Relaxed structures: Fm-3m NaF(100) on F-43m BP(100)

2 cells of NaF(100) on 2 of BP(100), with [010] along [001]; the film is strained by −0.4% and −0.4% in the plane and +0.4% along its normal. The learned potential PET-MAD placed the film on the substrate, for up to three pairs of terminations. DFT then relaxed up to 6 Å on each side of the interface, with the rest of the substrate held and the rest of the film rigid, and the same atoms of each slab alone.

The interface (20 B, 16 F, 16 Na and 20 P atoms), relaxed in r2SCAN+rVV10:
72
Lattice="3.201 3.201 0 -3.201 3.201 0 0 0 53.76" pbc="T T F"
B 3.195 3.197 7.019
P -0.001 1.741 7.294
P 0.002 4.653 7.297
B -1.598 1.602 8.492
B 1.6 1.599 8.49
P -1.596 3.201 9.636
P 1.599 3.201 9.634
B 0 0 10.76
B 0.001 3.202 10.761
P 0 1.601 11.891
P 0 4.802 11.891
B -1.601 1.601 13.023
B 1.601 1.601 13.023
P -1.6 3.201 14.154
P 1.6 3.201 14.154
B 0 0 15.286
B 0 3.201 15.286
P 0 1.601 16.418
P 0 4.802 16.418
B -1.601 1.601 17.55
B 1.601 1.601 17.55
P -1.6 3.201 18.681
P 1.6 3.201 18.681
B 0 0 19.813
B 0 3.201 19.813
P 0 1.601 20.945
P 0 4.802 20.945
B -1.601 1.601 22.076
B 1.601 1.601 22.076
P -1.602 3.201 23.209
P 1.6 3.201 23.209
B -0.001 3.195 24.342
B 3.2 3.2 24.344
P -0.002 1.601 25.481
P -0.002 4.798 25.469
B -1.589 4.783 26.605
B 1.586 4.783 26.606
P -1.696 3.202 27.783
P 1.691 3.201 27.783
B -0.003 3.008 28.474
F -0.003 2.587 30.006
Na -1.656 4.167 30.459
Na 1.648 4.167 30.461
F -0.004 5.698 30.886
Na -0.006 2.562 33.006
F -1.619 4.149 32.958
F 1.609 4.149 32.958
Na -0.006 5.739 33.008
F -0.005 2.545 35.277
Na -1.61 4.142 35.272
Na 1.599 4.142 35.272
F -0.005 5.739 35.292
Na -0.006 2.538 37.573
F -1.606 4.138 37.573
F 1.595 4.138 37.573
Na -0.006 5.739 37.573
F -0.006 2.538 39.855
Na -1.606 4.138 39.855
Na 1.595 4.138 39.855
F -0.006 5.739 39.855
Na -0.006 2.538 42.137
F -1.606 4.138 42.137
F 1.595 4.138 42.137
Na -0.006 5.739 42.137
F 0.002 2.541 44.428
Na -1.6 4.141 44.434
Na 1.601 4.141 44.434
F 0.002 5.742 44.428
Na -0.005 2.535 46.712
F -1.604 4.136 46.748
F 1.597 4.136 46.748
Na -0.005 5.736 46.712

The strained slab of Fm-3m NaF(100) alone (16 F and 16 Na atoms), relaxed in r2SCAN+rVV10:
32
Lattice="3.201 3.201 0 -3.201 3.201 0 0 0 30.24" pbc="T T F"
F -0.005 2.544 7.097
Na -1.605 4.144 7.112
Na 1.596 4.144 7.112
F -0.005 5.745 7.095
Na -0.006 2.546 9.397
F -1.606 4.146 9.399
F 1.596 4.146 9.399
Na -0.006 5.746 9.393
F -0.005 2.547 11.693
Na -1.606 4.147 11.692
Na 1.595 4.147 11.693
F -0.005 5.748 11.692
Na -0.005 2.548 13.986
F -1.605 4.148 13.986
F 1.596 4.148 13.986
Na -0.005 5.749 13.986
F -0.005 2.548 16.268
Na -1.605 4.148 16.268
Na 1.596 4.148 16.268
F -0.005 5.749 16.268
Na -0.005 2.548 18.55
F -1.605 4.148 18.55
F 1.596 4.148 18.55
Na -0.005 5.749 18.55
F 0.002 2.551 20.841
Na -1.599 4.151 20.847
Na 1.602 4.151 20.847
F 0.002 5.752 20.841
Na -0.004 2.545 23.125
Na -0.004 5.746 23.125
F -1.603 4.147 23.161
F 1.598 4.147 23.161

The interface (20 B, 16 F, 16 Na and 20 P atoms), relaxed in r2SCAN+rVV10:
72
Lattice="3.201 3.201 0 -3.201 3.201 0 0 0 56" pbc="T T F"
P 0.001 4.794 6.997
B -1.128 4.801 8.467
B 1.129 4.803 8.47
P -1.6 3.201 9.446
P 1.602 3.201 9.444
B 0.001 0.044 10.6
B 0.001 3.156 10.601
P 0.001 4.801 11.713
P 0 1.599 11.751
B -1.601 1.601 12.864
B 1.601 1.601 12.864
P -1.6 3.201 13.995
P 1.6 3.201 13.995
B 0 0 15.127
B 0 3.201 15.127
P 0 1.601 16.259
P 0 4.802 16.259
B -1.601 1.601 17.39
B 1.601 1.601 17.39
P -1.6 3.201 18.522
P 1.6 3.201 18.522
B 0 0 19.654
B 0 3.201 19.654
P 0 1.601 20.786
P 0 4.802 20.786
B -1.601 1.601 21.918
B 1.601 1.601 21.918
P -1.6 3.201 23.049
P 1.6 3.201 23.049
B 0 0.009 24.184
B 0 3.192 24.184
P -0.012 1.601 25.344
P 0.008 4.802 25.292
B -1.559 4.803 26.416
B 1.552 4.803 26.498
P 1.573 3.137 27.616
P -1.629 3.267 27.616
B -0.041 0.466 28.626
B -0.041 2.74 28.627
P -0.577 1.603 29.992
Na 1.097 1.59 32.916
F -0.514 3.183 32.884
F 2.686 3.198 32.885
Na 1.074 4.791 32.861
F 1.07 1.59 35.195
Na -0.534 3.187 35.185
Na 2.667 3.194 35.185
F 1.064 4.791 35.18
Na 1.055 1.59 37.487
F -0.546 3.19 37.485
F 2.655 3.191 37.485
Na 1.054 4.791 37.481
F 1.052 1.59 39.779
Na -0.549 3.191 39.779
Na 2.652 3.191 39.779
F 1.052 4.791 39.779
Na 1.052 1.59 42.061
F -0.549 3.191 42.061
F 2.652 3.191 42.061
Na 1.052 4.791 42.061
F 1.052 1.59 44.343
Na -0.549 3.191 44.343
Na 2.652 3.191 44.343
F 1.052 4.791 44.343
Na 1.058 1.593 46.64
F -0.541 3.194 46.634
F 2.66 3.194 46.634
Na 1.058 4.794 46.64
Na -0.548 3.188 48.918
Na 2.653 3.188 48.918
F 1.054 1.588 48.955
F 1.054 4.789 48.955
